Relaxed point defects in YLu3N4 (P63/mmc)

Each is one defect in a periodic cell, named by the atoms that it adds and removes. Nearby atoms may have rearranged, and its site needn't be the most stable one. Unless it was free, the lattice is the bulk crystal's, which may come from another functional.

One N vacancy (Lu36N47Y12), relaxed in r2SCAN:
95
Lattice="3.9272 -6.8021 9.5655 -7.8544 0 9.5655 0 0 -28.6965" pbc="T T T"
Lu 0 -2.249 -22.718
N -1.927 -1.111 -22.722
N 0.003 -2.229 -20.325
Lu -1.947 -1.13 -20.32
Lu 1.936 -5.699 -17.936
N 0.007 -4.551 -17.934
Y -3.925 -2.267 -17.938
Lu 0.007 -2.254 -17.935
N -5.921 -1.1 -17.933
N -1.921 -1.117 -17.936
N 2.019 -5.677 -15.572
Lu -1.943 -1.123 -15.55
Y 0.006 -4.532 -15.543
N -3.929 -2.265 -15.543
N 0.004 -2.228 -15.547
Lu -5.913 -1.119 -15.543
Lu -1.967 -5.686 -13.183
N 0 -4.542 -13.153
Y -3.925 -2.248 -13.176
Lu 0 -2.249 -13.153
N -5.923 -1.109 -13.154
Lu 1.967 -5.686 -13.122
N -3.927 -4.574 -13.145
N -1.927 -1.113 -13.15
Lu -3.927 -4.55 -10.881
N 1.999 -5.688 -10.768
Y -0.006 -4.532 -10.762
N -0.004 -2.228 -10.758
Lu -5.907 -1.131 -10.761
Lu -1.948 -1.126 -10.768
N -2.019 -5.677 -10.733
N -3.927 -2.288 -10.746
Lu -1.936 -5.699 -8.37
Lu 1.982 -5.681 -8.366
N -0.007 -4.551 -8.371
Lu -0.007 -2.254 -8.37
Y -3.927 -2.224 -8.37
N -5.911 -1.116 -8.373
N -1.943 -1.116 -8.367
N -2.018 -5.676 -6.007
N 1.999 -5.688 -5.982
Y -0.001 -4.535 -5.971
N -3.927 -2.288 -5.993
N -0.003 -2.229 -5.98
Lu -5.907 -1.126 -5.971
Lu -1.948 -1.131 -5.979
Lu -3.927 -4.55 -5.858
Lu -1.965 -5.681 -3.556
Lu 1.981 -5.677 -3.587
N -3.927 -4.574 -3.595
N -0.001 -4.536 -3.588
Y -3.929 -2.248 -3.564
Lu 0 -2.249 -3.587
N -5.927 -1.113 -3.59
N -1.931 -1.109 -3.586
N -1.999 -5.69 -1.203
N 2 -5.69 -1.192
Lu -3.927 -4.551 -1.18
Y 0.005 -4.531 -1.19
N -3.926 -2.265 -1.197
N 0.001 -2.222 -1.192
Lu -5.911 -1.123 -1.189
Lu -1.941 -1.119 -1.197
Lu -1.977 -5.676 1.199
Lu 1.977 -5.676 1.192
N -3.926 -4.576 1.189
N 0 -4.528 1.196
Y -3.929 -2.267 1.199
Lu 0 -2.241 1.196
N -5.933 -1.117 1.197
N -1.934 -1.1 1.194
N -2 -5.69 3.583
N 1.999 -5.69 3.594
Lu -3.927 -4.552 3.589
Y -0.005 -4.531 3.581
N -3.926 -2.266 3.585
N -0.001 -2.222 3.583
Lu -5.907 -1.13 3.58
Lu -1.946 -1.121 3.595
Lu 1.965 -5.681 5.948
Lu -1.981 -5.677 5.978
N -3.927 -4.575 5.978
N 0.001 -4.536 5.979
Y -3.927 -2.268 5.978
N -5.927 -1.111 5.982
N -1.999 -5.688 8.373
N 2.018 -5.676 8.398
Lu -3.927 -4.552 8.368
Y 0.001 -4.535 8.363
N -3.928 -2.266 8.372
Lu -5.908 -1.121 8.362
Lu -1.982 -5.681 10.757
N -3.928 -4.576 10.768
Lu -3.927 -4.551 13.137
N -1.999 -5.688 13.16
